Relaxed point defects in AgZnSeBr (Pca21)

Each is one defect in a periodic cell, named by the atoms that it adds and removes. Nearby atoms may have rearranged, and its site needn't be the most stable one. Unless it was free, the lattice is the bulk crystal's, which may come from another functional.

One interstitial Zn atom (Ag12Br12Se12Zn13, charge +1, atomic moments summing to 0.7 μB), relaxed in r2SCAN+rVV10:
49
Lattice="-7.1724 0 6.713 0 -8.4705 6.713 7.1724 8.4705 6.713" pbc="T T T"
Se 0.715 0.805 2.255
Zn -0.701 -0.871 3.204
Se -0.719 -0.946 5.617
Se 2.889 0.896 5.647
Se -4.208 0.983 5.672
Br -0.302 2.993 5.853
Br -0.35 -5.416 6.005
Br 3.089 5.402 6.035
Ag 4.183 2.929 6.514
Ag 0.508 -2.911 6.649
Zn -2.923 -0.834 6.577
Zn 0.671 0.745 6.566
Se -2.838 -0.971 8.993
Se 4.358 -0.927 8.965
Se 0.694 0.878 8.973
Se 4.259 7.583 8.999
Br -3.163 -5.359 9.325
Br -6.861 -3.128 9.328
Br 3.991 3.022 9.268
Br 0.448 -3.099 9.372
Br -3.335 3.002 9.478
Br 0.578 5.424 9.518
Ag -0.531 -5.639 9.833
Ag -0.623 2.934 9.768
Ag -4.256 -2.905 9.861
Zn -0.631 -0.885 9.939
Zn 2.887 0.864 9.945
Zn -4.201 -7.576 9.969
Ag 3.066 -2.865 10.033
Zn -4.306 0.608 9.982
Ag 3.308 5.516 10.12
Se 2.909 0.882 12.334
Se -0.662 -0.913 12.36
Br -4.02 -3.071 12.641
Br -0.369 3.04 12.577
Br 3.189 5.365 12.794
Zn -2.906 -0.82 13.216
Zn -6.44 -7.651 13.275
Zn 4.251 -0.856 13.305
Zn 0.693 0.859 13.286
Ag 4.188 2.852 13.305
Ag 0.516 5.523 13.309
Ag -2.898 -5.499 13.426
Ag 0.404 -2.966 13.457
Zn -1.92 -3.328 14.849
Se 0.756 0.925 15.696
Zn -0.595 -0.741 16.72
Ag -0.57 2.828 16.73
Se -0.693 -0.903 19.096

Br in place of one Ag atom (Ag11Br13Se12Zn12, charge -2), loosely relaxed in r2SCAN+rVV10:
48
Lattice="-7.1724 0 6.713 0 -8.4705 6.713 7.1724 8.4705 6.713" pbc="T T T"
Se 0.69 1.039 2.314
Zn -0.627 -0.754 3.233
Br 4.336 5.126 5.261
Se -4.33 0.945 5.617
Se 2.791 0.94 5.613
Se -0.744 -0.775 5.652
Br -0.415 -5.243 5.885
Br -0.28 3.309 6.039
Zn -3.002 -0.836 6.537
Ag 0.52 -2.761 6.629
Zn 0.561 1.037 6.562
Ag 4.138 2.86 6.608
Se -2.99 -0.911 8.953
Se 4.268 -0.882 8.962
Se 0.655 0.959 8.981
Se 4.357 7.563 9.04
Br -3.129 3.007 9.126
Br -3.268 -5.421 9.278
Br -6.807 -3.02 9.297
Br 0.273 -3.043 9.321
Br 3.952 3.081 9.347
Ag 2.872 -2.917 9.759
Ag 2.835 5.595 9.756
Zn -0.807 -0.673 9.935
Zn 2.873 0.802 9.945
Zn -4.246 0.903 9.91
Ag -4.177 -2.928 9.99
Br 0.19 5.242 10.047
Ag -0.667 -5.547 10.105
Ag -0.681 2.664 10.388
Se -0.857 -1.05 12.253
Se 2.864 0.83 12.345
Se 6.34 -0.648 12.534
Br -4.048 -3.091 12.713
Br 3.164 5.397 12.689
Br -0.231 2.889 13.032
Ag -2.857 -5.6 13.084
Ag 0.425 5.64 13.097
Ag 4.107 2.864 13.226
Zn -6.535 -7.456 13.317
Zn 3.937 -1.17 13.311
Zn -2.951 -0.729 13.265
Zn 0.703 0.372 13.349
Br 1.761 -2.344 13.86
Se 0.646 0.729 15.763
Ag -0.517 2.872 16.51
Zn 2.87 0.716 16.632
Zn -0.744 -0.911 16.859

Br in place of one Ag atom (Ag11Br13Se12Zn12, charge -1, atomic moments summing to 0.8 μB), relaxed in r2SCAN+rVV10:
48
Lattice="-7.1724 0 6.713 0 -8.4705 6.713 7.1724 8.4705 6.713" pbc="T T T"
Se 0.679 0.959 2.31
Zn -0.641 -0.853 3.197
Br 4.109 5.215 5.398
Se -0.718 -0.809 5.617
Se 2.897 0.839 5.602
Se -4.291 0.953 5.638
Br -0.391 -5.239 5.928
Br -0.176 3.25 6.046
Zn -2.961 -0.847 6.53
Zn 0.654 0.954 6.533
Ag 0.594 -2.761 6.583
Ag 4.001 2.875 6.654
Se -2.936 -0.967 8.952
Se 4.301 -0.873 8.971
Se 0.688 0.88 8.959
Se 4.287 7.549 9.004
Br -3.157 2.986 9.173
Br -3.224 -5.418 9.26
Br -6.793 -3.072 9.28
Br 0.31 -3.13 9.294
Br 3.859 3.161 9.359
Ag 2.922 -2.924 9.702
Ag 2.596 5.762 9.689
Zn -0.7 -0.849 9.865
Zn -4.249 0.829 9.892
Zn 2.907 0.834 9.93
Ag -4.175 -2.941 10.015
Ag -0.648 -5.629 10.142
Br 0.081 5.186 10.146
Ag -0.702 2.548 10.327
Se -0.708 -0.972 12.262
Se 2.862 0.875 12.344
Se 6.377 -0.643 12.51
Br 3.17 5.434 12.526
Br -3.958 -3.142 12.728
Br -0.366 2.958 12.984
Ag -2.746 -5.653 13.127
Ag 4.119 2.923 13.203
Ag 0.472 5.68 13.164
Zn -6.512 -7.45 13.317
Zn 4.011 -1.052 13.273
Zn -2.87 -0.86 13.278
Zn 0.667 0.686 13.353
Br 1.458 -2.226 13.998
Se 0.633 0.835 15.79
Zn 2.869 0.804 16.649
Ag -0.658 2.878 16.596
Zn -0.726 -0.872 16.83

Br in place of one Zn atom (Ag12Br13Se12Zn11, charge +1), relaxed in r2SCAN+rVV10:
48
Lattice="-7.1724 0 6.713 0 -8.4705 6.713 7.1724 8.4705 6.713" pbc="T T T"
Se 0.682 0.93 2.306
Zn -0.667 -0.853 3.124
Se -0.849 -1.258 5.532
Se -4.288 0.941 5.639
Se 3.186 0.914 5.568
Br -0.445 -5.514 5.911
Br -0.435 3.372 5.97
Br 3.215 5.422 6.022
Ag 0.524 -3.144 6.6
Zn -3.013 -0.825 6.58
Ag 4.207 2.981 6.588
Br 0.878 0.302 6.734
Se -2.879 -0.888 8.981
Se 4.285 -0.914 9.008
Se 4.262 7.598 9.003
Se 0.672 1.011 9.219
Br -6.785 -3.089 9.318
Br 0.37 -3.052 9.313
Br -3.275 3.139 9.304
Br 3.934 3.118 9.312
Br 0.392 5.444 9.345
Br -3.202 -5.347 9.352
Zn -4.247 0.878 9.845
Ag -4.168 -2.861 9.967
Ag 2.967 -2.842 10.037
Zn -0.678 -0.899 9.951
Zn 3.017 0.859 9.964
Ag -0.671 3.027 9.955
Ag 3.001 5.617 9.99
Ag -0.584 -5.616 10.097
Se -0.671 -0.799 12.343
Se 2.91 0.915 12.356
Br -4.014 -3.052 12.692
Br -0.348 3.12 12.666
Br 3.195 5.376 12.705
Zn -6.492 -7.656 13.313
Ag -2.947 -5.574 13.257
Ag 0.598 -2.755 13.342
Zn -2.843 -0.949 13.323
Zn 4.275 -0.819 13.307
Zn 0.713 0.892 13.32
Ag 0.581 5.609 13.32
Ag 4.124 2.897 13.375
Se 0.706 0.907 15.711
Ag -0.603 2.884 16.603
Zn -0.663 -0.815 16.671
Zn 2.922 0.889 16.652
Se -0.696 -0.897 19.075

Br in place of one Zn atom (Ag12Br13Se12Zn11, charge -1), loosely relaxed in r2SCAN+rVV10:
48
Lattice="-7.1724 0 6.713 0 -8.4705 6.713 7.1724 8.4705 6.713" pbc="T T T"
Se 0.709 0.773 2.339
Zn -0.71 -1.018 3.165
Se -1.128 -1.798 5.429
Se 3.23 1.041 5.57
Br 1.025 -0.27 5.688
Se -4.276 0.887 5.676
Br 3.172 5.482 5.903
Br -0.227 3.115 6.029
Br -0.334 -5.444 6.057
Zn -2.984 -0.906 6.608
Ag 0.789 -2.986 6.845
Ag 3.923 3.085 6.875
Se 0.693 1.013 8.827
Se 4.232 7.557 8.944
Se -2.793 -0.897 9.005
Se 4.259 -0.766 9.009
Br -6.64 -3.168 9.277
Br -3.194 3.14 9.263
Br -3.122 -5.398 9.42
Br 0.296 5.393 9.439
Br 0.343 -3.068 9.463
Br 3.969 3.211 9.533
Ag 3.006 -2.828 9.843
Zn -4.158 0.87 9.869
Zn -0.547 -0.628 9.956
Zn 2.749 0.911 9.954
Ag -0.434 -5.682 10.118
Ag -4.05 -2.85 10.057
Ag -0.558 2.757 10.121
Ag 2.9 5.711 10.104
Se -0.572 -0.869 12.373
Se 2.883 1.016 12.369
Br -3.787 -3.099 12.756
Br -0.554 3.063 12.809
Br 2.946 5.297 12.812
Ag -2.781 -5.697 13.239
Zn -2.764 -0.796 13.311
Zn 4.188 -0.769 13.263
Ag 0.328 5.565 13.281
Zn -6.495 -7.655 13.363
Ag 0.501 -2.92 13.408
Zn 0.696 0.9 13.356
Ag 4.214 2.935 13.401
Se 0.714 0.92 15.767
Zn -0.7 -0.813 16.659
Zn 2.945 0.837 16.683
Ag -0.567 2.894 16.753
Se -0.753 -0.828 19.07

Br in place of one Zn atom (Ag12Br13Se12Zn11, charge -3), relaxed in r2SCAN+rVV10:
48
Lattice="-7.1724 0 6.713 0 -8.4705 6.713 7.1724 8.4705 6.713" pbc="T T T"
Se 0.743 1.035 2.287
Zn -0.775 -0.543 3.288
Se -0.619 -0.414 5.622
Br -0.569 -5.43 5.766
Se 2.623 0.804 5.76
Ag -0.151 -2.83 5.991
Br 3.217 5.351 6.214
Br -0.533 3.16 6.515
Zn -2.756 -0.405 6.556
Br 2.052 -3.139 7.41
Se 0.702 0.643 8.849
Se -2.817 -0.746 8.919
Se 4.356 -0.928 9.013
Se 4.224 7.666 9.026
Br -3.033 -5.383 9.163
Br 3.805 3.037 9.167
Ag -4.398 -2.739 9.315
Br -7.001 -3.028 9.379
Br 0.386 5.413 9.462
Br -3.122 3.118 9.616
Ag 6.368 2.839 9.705
Ag -0.459 2.667 9.806
Zn 2.786 0.667 9.895
Ag 3.054 5.544 9.854
Zn -4.196 -7.439 9.977
Zn -4.198 0.816 10.129
Br 0.256 -3.159 10.227
Ag 2.95 -2.771 10.169
Zn -0.632 -0.786 10.168
Ag -0.442 -5.798 10.629
Br -2.992 -2.99 11.634
Se 2.927 0.891 12.315
Se -4.319 -7.291 12.38
Se -0.813 -0.578 12.575
Br 3.283 5.582 12.626
Br -0.206 3.284 12.685
Ag -2.649 2.361 12.974
Ag 0.388 -2.779 13.225
Zn -3.266 -1.071 13.236
Ag 3.948 3.035 13.189
Zn -6.525 -7.514 13.32
Zn 4.215 -0.875 13.32
Zn 0.764 0.973 13.334
Ag -3.322 -5.112 13.416
Ag 0.728 5.794 13.417
Se 0.763 0.964 15.754
Zn -0.629 -0.802 16.671
Se -0.702 -0.816 19.11

Br in place of one Zn atom (Ag12Br13Se12Zn11, charge +2, atomic moments summing to 0.8 μB), relaxed in r2SCAN+rVV10:
48
Lattice="-7.1724 0 6.713 0 -8.4705 6.713 7.1724 8.4705 6.713" pbc="T T T"
Se 0.69 0.941 2.327
Zn -0.667 -0.852 3.127
Se -0.857 -1.258 5.544
Se 3.19 0.927 5.596
Se -4.28 0.943 5.66
Br -0.432 -5.498 5.882
Br -0.436 3.417 5.951
Br 3.228 5.436 6.01
Ag 0.526 -3.141 6.594
Zn -3.029 -0.853 6.601
Ag 4.217 3.002 6.582
Br 0.865 0.299 6.744
Se -2.899 -0.895 9
Se 4.29 -0.918 9.028
Se 4.256 7.607 9.02
Se 0.661 0.995 9.223
Br -3.187 -5.356 9.33
Br -6.795 -3.081 9.316
Br 0.369 -3.069 9.297
Br -3.259 3.131 9.289
Br 3.932 3.115 9.306
Br 0.393 5.459 9.354
Ag -4.18 -2.894 9.937
Zn -0.684 -0.926 9.95
Zn -4.233 0.896 9.875
Ag -0.651 3.037 9.937
Ag 2.969 -2.862 10.017
Zn 3.019 0.865 9.96
Ag 3.009 5.607 9.979
Ag -0.593 -5.612 10.095
Se -0.691 -0.832 12.352
Se 2.9 0.917 12.357
Br -0.352 3.098 12.647
Br -4.026 -3.056 12.673
Br 3.187 5.37 12.7
Ag -2.937 -5.556 13.235
Zn -6.499 -7.635 13.328
Ag 0.644 -2.747 13.35
Zn -2.864 -0.96 13.347
Zn 4.276 -0.802 13.319
Zn 0.7 0.881 13.318
Ag 4.143 2.895 13.35
Ag 0.575 5.583 13.304
Se 0.705 0.91 15.714
Ag -0.609 2.893 16.578
Zn -0.659 -0.81 16.695
Zn 2.915 0.902 16.664
Se -0.686 -0.892 19.103

Br in place of one Zn atom (Ag12Br13Se12Zn11, charge -2, atomic moments summing to 0.8 μB), loosely relaxed in r2SCAN+rVV10:
48
Lattice="-7.1724 0 6.713 0 -8.4705 6.713 7.1724 8.4705 6.713" pbc="T T T"
Se 0.834 0.578 2.297
Zn -0.607 -1.132 3.493
Se -1.779 -2.643 5.235
Se 3.06 1.113 5.581
Br 0.393 -0.37 5.667
Se -4.06 0.836 5.651
Br -0.252 3.167 5.944
Br -0.083 -5.599 6.209
Zn -3.072 -1.174 6.578
Ag 3.939 3.213 6.69
Ag 0.302 -2.787 6.843
Se 0.856 0.929 8.831
Se -2.689 -0.916 8.961
Se 4.353 -0.731 9.003
Se 4.374 7.559 8.988
Br -3.136 3.114 9.202
Br -2.967 -5.399 9.293
Br 4.076 3.215 9.374
Br 0.461 5.426 9.397
Br -6.538 -3.255 9.468
Br 0.474 -3.097 9.479
Ag 3.175 -2.848 9.815
Zn -4.112 -7.604 9.939
Zn -4.104 0.78 9.928
Ag -0.473 2.788 9.885
Ag -0.237 -5.815 10.017
Zn -0.462 -0.664 9.951
Zn 2.877 0.935 10.026
Ag -3.839 -2.884 10.106
Ag 6.642 2.841 10.249
Ag 3.072 5.702 10.354
Se -0.595 -0.793 12.379
Se 2.968 1.245 12.425
Br 3.163 -2.792 12.612
Br -0.553 3.036 12.642
Br -3.955 -2.954 12.806
Br 2.274 5.416 13.011
Ag -2.855 -5.496 13.12
Ag 4.289 3.458 13.106
Zn -6.265 -7.843 13.336
Zn -2.854 -0.64 13.271
Zn 4.269 -0.543 13.322
Zn 0.75 0.95 13.336
Ag 0.442 -2.883 13.379
Ag -0.445 5.5 13.712
Se 0.802 0.969 15.761
Zn -0.601 -0.793 16.626
Se -0.727 -0.836 19.047

Se in place of one Br atom (Ag12Br11Se13Zn12, charge -1), loosely relaxed in r2SCAN+rVV10:
48
Lattice="-7.1724 0 6.713 0 -8.4705 6.713 7.1724 8.4705 6.713" pbc="T T T"
Se 0.703 0.847 2.26
Zn -0.674 -0.848 3.232
Se -0.687 -0.914 5.633
Se -4.276 0.909 5.624
Se 2.878 0.89 5.621
Br -0.331 -5.349 5.938
Br -0.394 3.062 6.03
Br 3.243 5.38 5.999
Zn -2.901 -0.819 6.584
Zn 0.663 0.836 6.597
Ag 4.168 2.862 6.589
Ag 0.52 -2.748 6.968
Se 4.32 -0.913 9
Se -2.877 -0.848 8.988
Se 0.68 0.841 9.006
Se 4.285 7.575 8.996
Br -3.205 -5.376 9.323
Br 3.955 3.089 9.333
Br 0.386 5.364 9.323
Se 0.34 -3.177 9.44
Br -6.805 -3.104 9.35
Br -3.2 3.153 9.369
Ag -0.44 -5.555 9.909
Ag -4.144 -2.847 9.942
Ag 2.763 -2.726 9.88
Zn -0.603 -1.055 9.894
Zn 2.904 0.797 9.908
Zn -4.235 0.892 9.904
Ag -0.583 2.826 9.945
Ag 3.002 5.6 9.986
Se -0.719 -0.847 12.348
Se 2.909 0.898 12.333
Br -4.017 -3.063 12.668
Br -0.35 3.108 12.69
Br 3.217 5.375 12.713
Ag 0.567 -2.868 13.233
Zn -6.502 -7.579 13.277
Ag -3.047 -5.555 13.348
Zn 4.258 -0.854 13.291
Zn -2.923 -0.848 13.295
Zn 0.684 0.842 13.276
Ag 4.231 2.851 13.318
Ag 0.581 5.626 13.344
Se 0.722 0.877 15.693
Zn -0.638 -0.865 16.641
Zn 2.944 0.874 16.637
Ag -0.586 2.829 16.668
Se -0.686 -0.872 19.058

Se in place of one Ag atom (Ag11Br12Se13Zn12, charge +1), relaxed in r2SCAN+rVV10:
48
Lattice="-7.1724 0 6.713 0 -8.4705 6.713 7.1724 8.4705 6.713" pbc="T T T"
Se 0.697 0.818 2.285
Zn -0.704 -0.897 3.23
Se -0.685 -0.984 5.646
Se 2.946 0.84 5.624
Se -4.265 0.856 5.644
Br 3.214 5.478 5.787
Br -0.325 -5.384 6.002
Br -0.251 2.998 6.034
Zn 0.675 0.777 6.542
Zn -2.896 -0.872 6.597
Ag 4.08 2.912 6.581
Ag 0.63 -2.902 6.675
Se -2.88 -0.979 9.027
Se 4.272 -0.852 9.017
Se 0.693 0.812 8.988
Se 4.236 7.531 8.993
Br -6.818 -3.118 9.342
Br -3.219 3.026 9.299
Br 3.883 3.168 9.28
Br 0.167 5.403 9.314
Br -3.185 -5.386 9.359
Br 0.358 -3.221 9.414
Ag 3.014 -2.947 9.724
Zn -0.619 -1.005 9.819
Zn -4.259 0.773 9.922
Zn 2.902 0.907 9.92
Ag -0.619 2.753 9.949
Ag -4.218 -2.922 10.012
Ag 6.488 2.895 10.012
Ag 2.832 5.634 9.994
Ag -0.617 -5.785 10.107
Se 2.889 0.998 12.332
Se -0.608 -0.805 12.401
Br -0.454 3.203 12.631
Br -3.891 -3.171 12.748
Br 3.186 5.371 12.684
Zn -6.474 -7.626 13.304
Ag -2.838 -5.725 13.275
Zn -3 -0.939 13.341
Zn 4.262 -0.701 13.317
Zn 0.706 1.09 13.329
Ag 4.23 2.915 13.358
Ag 0.604 5.685 13.375
Se 0.868 -2.28 13.565
Se 0.701 1 15.725
Zn -0.713 -0.664 16.681
Zn 2.936 0.849 16.658
Se -0.713 -0.86 19.066

Se in place of one Zn atom (Ag12Br12Se13Zn11, charge +2), relaxed in r2SCAN+rVV10:
48
Lattice="-7.1724 0 6.713 0 -8.4705 6.713 7.1724 8.4705 6.713" pbc="T T T"
Se 0.699 1.007 2.321
Zn -0.631 -0.795 3.123
Se -4.26 0.956 5.633
Se -0.654 -0.996 5.687
Se 2.961 0.73 5.709
Br -0.417 -5.4 5.945
Br 3.189 5.381 6.147
Se 0.571 0.93 6.478
Ag 4.175 2.849 6.493
Zn -3.045 -0.84 6.599
Ag 0.56 -3.009 6.677
Se 0.754 0.767 8.919
Se -2.957 -0.932 8.995
Se 4.292 7.598 9.036
Se 4.337 -1.046 9.07
Br 3.956 3.075 9.249
Br -3.207 -5.373 9.257
Br 0.417 5.374 9.329
Br -6.857 -3.063 9.388
Br 0.416 -3.077 9.363
Br -3.135 3.061 9.46
Ag -4.216 -2.949 9.941
Zn -0.755 -0.985 9.892
Zn 3.13 0.835 9.875
Zn -4.253 0.864 9.91
Ag -0.435 2.83 9.867
Ag 3.018 5.598 9.974
Ag -0.643 -5.587 10.102
Ag 3.008 -2.93 10.175
Se -0.855 -0.656 12.273
Se 2.845 0.825 12.268
Br -0.543 -4.758 12.641
Br -0.375 3.145 12.596
Br -4.031 -3.192 12.676
Br 3.276 5.367 12.685
Zn -6.487 -7.582 13.305
Zn 4.296 -0.82 13.322
Zn 0.661 0.934 13.292
Ag 4.123 2.789 13.258
Ag -2.908 -5.664 13.431
Ag 0.614 -2.43 13.373
Zn -2.912 -1.144 13.413
Ag 0.629 5.604 13.356
Se 0.71 0.883 15.687
Zn 2.931 0.895 16.633
Zn -0.592 -0.868 16.695
Ag -0.589 2.835 16.652
Se -0.658 -0.88 19.107

Se in place of one Zn atom (Ag12Br12Se13Zn11, charge +1, atomic moments summing to 0.7 μB), relaxed in r2SCAN+rVV10:
48
Lattice="-7.1724 0 6.713 0 -8.4705 6.713 7.1724 8.4705 6.713" pbc="T T T"
Se 0.678 0.953 2.3
Zn -0.658 -0.846 3.111
Se -0.79 -1.155 5.564
Se 3.034 0.811 5.609
Se -4.282 0.93 5.641
Br -0.402 -5.399 5.939
Br 3.239 5.381 6.066
Zn -3.017 -0.856 6.583
Se 0.706 0.597 6.561
Ag 4.188 2.877 6.561
Ag 0.592 -2.986 6.676
Se 4.295 -0.97 9.02
Se -2.908 -0.928 8.981
Se 4.268 7.595 9.002
Se 0.682 0.918 9.08
Br -3.174 -5.368 9.321
Br -6.8 -3.084 9.328
Br 3.941 3.068 9.291
Br 0.389 -3.069 9.353
Br -3.223 3.091 9.366
Br 0.421 5.442 9.363
Zn -0.701 -0.919 9.925
Zn -4.258 0.844 9.85
Zn 2.998 0.811 9.928
Ag -0.574 2.98 9.928
Ag -4.178 -2.91 9.977
Ag 3.059 5.576 9.978
Ag -0.575 -5.621 10.147
Ag 2.987 -2.887 10.091
Se -0.744 -0.763 12.317
Se 2.876 0.889 12.328
Br -0.472 -4.907 12.686
Br -4.001 -3.139 12.693
Br -0.367 3.132 12.655
Br 3.194 5.357 12.704
Zn -6.508 -7.586 13.3
Ag -2.896 -5.661 13.339
Zn -2.893 -1.02 13.338
Zn 4.268 -0.815 13.302
Zn 0.674 0.897 13.302
Ag 4.155 2.846 13.328
Ag 0.571 5.634 13.323
Ag 0.658 -2.592 13.376
Se 0.71 0.912 15.702
Zn 2.931 0.892 16.647
Ag -0.601 2.871 16.644
Zn -0.648 -0.814 16.675
Se -0.693 -0.856 19.081

Ag in place of one Br atom (Ag13Br11Se12Zn12, charge +2), relaxed in r2SCAN+rVV10:
48
Lattice="-7.1724 0 6.713 0 -8.4705 6.713 7.1724 8.4705 6.713" pbc="T T T"
Se 0.633 0.835 2.28
Zn -0.76 -0.879 3.235
Se -4.337 0.787 5.638
Se 2.865 0.887 5.629
Se -0.758 -0.886 5.69
Ag 0.736 -2.912 5.853
Br -0.368 3.153 5.955
Br 3.209 5.302 5.967
Br -0.358 -5.383 6.052
Zn 0.613 0.929 6.497
Zn -3.012 -0.949 6.618
Ag 4.203 2.808 6.663
Ag 1.741 -1.451 8.009
Se -2.952 -1.018 9.043
Se 4.273 -0.777 9.028
Se 0.758 0.869 8.968
Se 4.204 7.503 9.017
Br -3.279 2.986 9.294
Br 0.28 5.281 9.328
Br -3.36 -5.354 9.424
Br -6.867 -3.143 9.415
Br 3.919 3.169 9.357
Zn -4.351 0.732 9.934
Ag 3.492 -2.96 10.024
Ag -0.691 2.765 10.011
Ag 6.516 2.784 10.036
Ag -0.962 -6.08 10.139
Zn -0.936 -0.386 10.065
Zn 2.975 0.998 10.085
Ag 2.856 5.631 10.108
Ag -4.309 -2.872 10.216
Se -0.669 -0.905 12.352
Se 2.893 0.89 12.45
Br -0.37 3.071 12.681
Br 3.174 5.294 12.785
Br -3.838 -3.184 12.912
Zn -6.551 -7.662 13.288
Ag -2.929 -5.827 13.299
Zn 4.225 -0.913 13.318
Zn -2.85 -0.747 13.304
Zn 0.661 0.862 13.337
Ag 0.662 -2.826 13.369
Ag 4.21 2.837 13.43
Ag 0.557 5.576 13.397
Se 0.627 0.843 15.739
Zn 2.855 0.791 16.648
Zn -0.623 -0.947 16.707
Se -0.732 -0.953 19.097

Ag in place of one Br atom (Ag13Br11Se12Zn12, charge -2), loosely relaxed in r2SCAN+rVV10:
48
Lattice="-7.1724 0 6.713 0 -8.4705 6.713 7.1724 8.4705 6.713" pbc="T T T"
Se 0.602 1.346 2.359
Zn -0.713 -0.426 3.366
Br -0.363 -5.379 5.704
Se -0.697 -0.861 5.705
Se 2.884 0.884 5.686
Se -4.316 0.973 5.708
Br -0.368 3.076 6.216
Br 3.34 5.38 6.49
Zn -2.933 -0.752 6.67
Zn 0.679 0.853 6.712
Ag 4.224 2.82 6.651
Ag 0.358 -2.867 7.18
Ag -1.87 -3.245 8.581
Se 4.298 -1.024 9.012
Se -2.887 -0.7 9.064
Se 0.706 0.548 9.11
Se 4.294 7.721 9.115
Br -3.622 -5.302 9.406
Ag 0.395 -4.508 9.446
Br -6.953 -2.899 9.39
Br 3.946 3.019 9.434
Br -3.092 3.186 9.393
Br 0.353 5.194 9.598
Zn 0.165 -1.841 9.698
Ag 2.598 -2.852 9.776
Ag 2.978 5.625 9.819
Ag -4.332 -2.595 9.981
Zn 2.943 0.719 9.993
Zn -4.343 0.976 9.961
Ag -0.574 2.522 10.077
Ag 0.908 -3.15 11.861
Se -0.737 -1.067 12.214
Se 2.95 0.925 12.424
Br 3.205 5.44 12.675
Br -4.264 -3.041 12.756
Br -0.29 2.949 12.813
Ag -3.021 -5.463 13.312
Zn -2.862 -0.895 13.286
Zn 0.699 0.512 13.251
Zn -6.535 -7.486 13.369
Zn 4.307 -0.798 13.403
Ag 0.56 5.521 13.364
Ag 4.282 2.958 13.451
Se 0.61 0.677 15.686
Ag -0.48 2.88 16.391
Zn 2.758 0.832 16.736
Zn -0.691 -1.058 16.751
Se -0.646 -0.857 19.185

Ag in place of one Br atom (Ag13Br11Se12Zn12, charge -4), relaxed in r2SCAN+rVV10:
48
Lattice="-7.1724 0 6.713 0 -8.4705 6.713 7.1724 8.4705 6.713" pbc="T T T"
Se 0.829 0.928 2.218
Zn -0.538 -0.717 3.259
Se -0.623 -0.69 5.648
Se -4.271 0.981 5.594
Se 2.856 1.055 5.67
Br -0.239 -5.246 5.941
Br -3.856 -2.972 6
Br 3.248 5.334 6.38
Zn -2.833 -0.685 6.625
Zn 0.651 1.063 6.757
Ag 4.289 2.865 6.805
Br -0.785 3.172 6.874
Ag 0.444 -2.467 7.346
Br -3.342 -5.405 8.93
Se -2.635 -0.642 9.018
Se 0.951 1.147 9.115
Se 4.412 7.648 9.076
Ag -1.008 -3.614 9.339
Br -6.592 -2.946 9.291
Br -3.406 3.365 9.447
Br 4.218 3.027 9.521
Zn -0.029 -1.111 9.632
Br 0.603 5.44 9.604
Ag 1.69 -3.087 9.755
Ag -3.748 -2.823 9.805
Ag -0.721 2.979 9.849
Ag 3.264 5.486 9.805
Zn -4.139 0.977 9.952
Zn 2.435 -0.678 10.19
Ag 0.51 -5.498 10.567
Ag 0.168 -3.242 11.974
Se -0.783 -0.821 12.182
Se 2.916 0.694 12.257
Br -4.267 -2.862 12.514
Br -0.257 3.044 12.717
Ag 4.251 2.821 12.806
Zn -6.508 -7.524 13.235
Ag 0.613 5.593 13.187
Ag -3.458 -5.279 13.331
Zn -2.878 -0.675 13.339
Zn 0.745 0.639 13.267
Zn 4.265 -0.927 13.372
Se -2.746 -1.3 15.617
Se 0.742 0.856 15.687
Zn -0.65 -0.874 16.623
Zn 2.965 0.904 16.604
Ag -0.309 2.998 16.603
Se -0.688 -0.83 19.075

Ag in place of one Br atom (Ag13Br11Se12Zn12, charge +1, atomic moments summing to 0.5 μB), relaxed in r2SCAN+rVV10:
48
Lattice="-7.1724 0 6.713 0 -8.4705 6.713 7.1724 8.4705 6.713" pbc="T T T"
Se 0.708 0.811 2.267
Zn -0.688 -0.892 3.24
Se -4.298 0.836 5.623
Se 2.881 0.87 5.639
Se -0.708 -0.894 5.676
Br -0.357 3.13 5.92
Br -0.395 -5.447 6.016
Br 3.238 5.323 6.037
Ag 0.587 -2.984 6.366
Zn -2.955 -0.906 6.578
Zn 0.65 0.898 6.558
Ag 4.194 2.807 6.643
Ag 1.286 -1.589 8.626
Se -2.89 -0.957 8.998
Se 4.223 -0.877 9.007
Se 0.68 1.08 8.995
Se 4.267 7.535 9.009
Br -3.288 3.026 9.283
Br 0.342 5.355 9.321
Br -3.291 -5.375 9.356
Br -6.821 -3.142 9.409
Br 3.98 3.147 9.354
Zn -4.267 0.772 9.947
Zn -0.744 -0.678 9.974
Zn 2.937 0.953 9.96
Ag 2.945 5.613 10.043
Ag -0.868 -6.052 10.09
Ag 3.14 -2.983 10.065
Ag -4.217 -2.863 10.065
Ag -0.731 2.95 10.073
Se -0.697 -0.916 12.346
Se 2.887 0.865 12.357
Br -0.352 3.08 12.742
Br 3.181 5.332 12.744
Br -3.904 -3.148 12.76
Zn -6.507 -7.688 13.279
Ag -2.961 -5.698 13.273
Ag 0.63 -2.85 13.328
Zn 4.257 -0.862 13.312
Zn -2.909 -0.849 13.291
Zn 0.675 0.827 13.293
Ag 4.14 2.839 13.351
Ag 0.562 5.6 13.403
Se 0.661 0.826 15.703
Zn 2.879 0.793 16.642
Zn -0.691 -0.905 16.668
Ag -0.575 2.796 16.705
Se -0.716 -0.941 19.067
